Relaxed surfaces of GaAs (F-43m)

Miller indices refer to the conventional cell with roughly a = 5.7 Å. A slab's termination, or an adsorbate's site, needn't be the most stable one. Unless it was free, the lattice is the bulk crystal's, which may come from another functional.

A (110) slab with H added as an adsorbate (8 As, 8 Ga and 1 H atoms, net moment 1 μB), relaxed in RPBE with the first 8 atoms held:
17
Lattice="4.1045 5.8047 0 -4.1045 5.8047 0 0 0 20.0968" pbc="T T F"
As -2.052 7.279 5.466
As 2.052 7.279 5.466
Ga 0 0.276 6.203
Ga 0 6.081 6.203
Ga -2.052 8.549 7.646
Ga 2.052 8.549 7.646
As 0 4.211 7.827
As 0 10.016 7.827
Ga 0.053 5.727 9.842
As -2.058 7.096 9.779
As 2.074 7.189 9.809
Ga -0.042 11.424 9.97
Ga 2.204 3.136 11.411
As -0.056 4.092 11.776
Ga 1.825 8.532 11.977
As -0.033 10.252 12.219
H 0.177 5.019 12.97

A (110) slab with H added as an adsorbate (8 As, 8 Ga and 1 H atoms, net moment 1 μB), relaxed in RPBE with the first 8 atoms held:
17
Lattice="4.1045 5.8047 0 -4.1045 5.8047 0 0 0 20.0968" pbc="T T F"
As -2.052 7.279 5.466
As 2.052 7.279 5.466
Ga 0 0.276 6.203
Ga 0 6.081 6.203
Ga -2.052 8.549 7.646
Ga 2.052 8.549 7.646
As 0 4.211 7.827
As 0 10.016 7.827
As 2.038 7.101 9.762
As -2.033 7.189 9.785
Ga 0.035 11.512 9.893
Ga -0.046 5.618 9.973
Ga -1.949 3.15 11.411
As -0.072 9.933 11.807
Ga 1.837 2.741 11.916
As -0.008 4.417 12.171
H -2.128 7.592 13.167

A (110) slab with H added as an adsorbate (8 As, 8 Ga and 1 H atoms), relaxed in RPBE with the first 8 atoms held:
17
Lattice="4.1045 5.8047 0 -4.1045 5.8047 0 0 0 20.0968" pbc="T T F"
As -2.052 7.279 5.466
As 2.052 7.279 5.466
Ga 0 0.276 6.203
Ga 0 6.081 6.203
Ga -2.052 8.549 7.646
Ga 2.052 8.549 7.646
As 0 4.211 7.827
As 0 10.016 7.827
As -2.053 6.935 9.571
As 2.052 7.162 9.816
Ga 0.057 5.598 9.969
Ga -0.058 11.403 9.969
H -2.053 7.757 10.93
Ga -2.053 3.227 11.493
As -0.155 4.596 12.244
As 0.154 10.401 12.244
Ga 2.052 3.333 12.303

A (110) slab (8 As and 8 Ga atoms), relaxed in RPBE with the first 8 atoms held:
16
Lattice="4.1045 5.8047 0 -4.1045 5.8047 0 0 0 20.0968" pbc="T T F"
As -2.052 7.279 5.466
As 2.052 7.279 5.466
Ga 0 0.276 6.203
Ga 0 6.081 6.203
Ga -2.052 8.549 7.646
Ga 2.052 8.549 7.646
As 0 4.211 7.827
As 0 10.016 7.827
As -2.042 7.109 9.771
As 2.057 7.104 9.778
Ga 0.005 5.636 9.955
Ga 0.011 11.447 9.953
Ga -2.055 3.158 11.416
Ga 2.053 3.17 11.406
As 0.003 4.36 12.139
As 0.002 10.171 12.137
